Relaxed structures: Cmce BaSiN2(010) on F-43m ZnS(110)

1 cell of BaSiN2(010) on 2 of ZnS(110), with [100] along [001]; the film is strained by +0.3% and −4.1% in the plane and +1.8% along its normal. The learned potential PET-MAD placed the film on the substrate, for up to three pairs of terminations. DFT then relaxed up to 6 Å on each side of the interface, with the rest of the substrate held and the rest of the film rigid, and the same atoms of each slab alone.

The strained slab of Cmce BaSiN2(010) alone (16 Ba, 32 N and 16 Si atoms), relaxed in r2SCAN+rVV10:
64
Lattice="0 5.3705 0 -7.595 0 0 0 0 34.56" pbc="T T F"
Ba -1.381 0.46 6.731
Ba -5.874 3.146 6.731
N -6.197 0.461 7.474
N -3.627 1.803 7.478
N -1.058 3.145 7.474
N -3.627 4.488 7.48
Si -4.502 0.461 8.015
Si -2.753 3.145 8.015
Si -6.601 0.461 9.202
Si -0.655 3.145 9.202
N -4.913 0.462 9.74
N -2.343 3.145 9.74
N -7.426 1.803 9.82
N -7.425 4.488 9.817
Ba -2.249 0.458 10.538
Ba -5.006 3.148 10.538
Ba -6.037 0.467 12.46
Ba -1.22 3.139 12.461
N -3.629 1.804 13.199
N -3.63 4.49 13.202
N -1.097 0.461 13.257
N -6.161 3.141 13.256
Si -2.79 0.462 13.806
Si -4.469 3.146 13.804
Si -0.671 0.462 14.972
Si -6.588 3.146 14.973
N -2.362 0.461 15.522
N -4.896 3.147 15.52
N -7.427 1.803 15.579
N -7.428 4.489 15.577
Ba -5.019 0.454 16.316
Ba -2.241 3.158 16.316
Ba -1.22 0.454 18.25
Ba -6.037 3.152 18.249
N -6.161 0.456 19.044
N -3.63 1.804 18.991
N -1.097 3.146 19.045
N -3.629 4.489 18.988
Si -4.469 0.461 19.593
Si -2.79 3.147 19.594
Si -6.588 0.461 20.762
Si -0.671 3.147 20.761
N -4.896 0.461 21.308
N -2.362 3.146 21.311
N -7.428 1.803 21.366
N -7.427 4.489 21.368
Ba -2.241 0.472 22.105
Ba -5.019 3.139 22.105
Ba -6.045 0.46 24.031
Ba -1.203 3.151 24.032
N -3.629 1.803 24.727
N -3.621 4.49 24.731
N -1.111 0.466 24.831
N -6.136 3.149 24.831
Si -2.804 0.464 25.363
Si -4.443 3.148 25.362
Si -0.705 0.465 26.553
Si -6.544 3.148 26.553
N -2.403 0.464 27.092
N -7.422 1.806 27.102
N -4.845 3.147 27.09
N -7.423 4.491 27.097
Ba -5.194 0.463 27.929
Ba -2.049 3.148 27.936
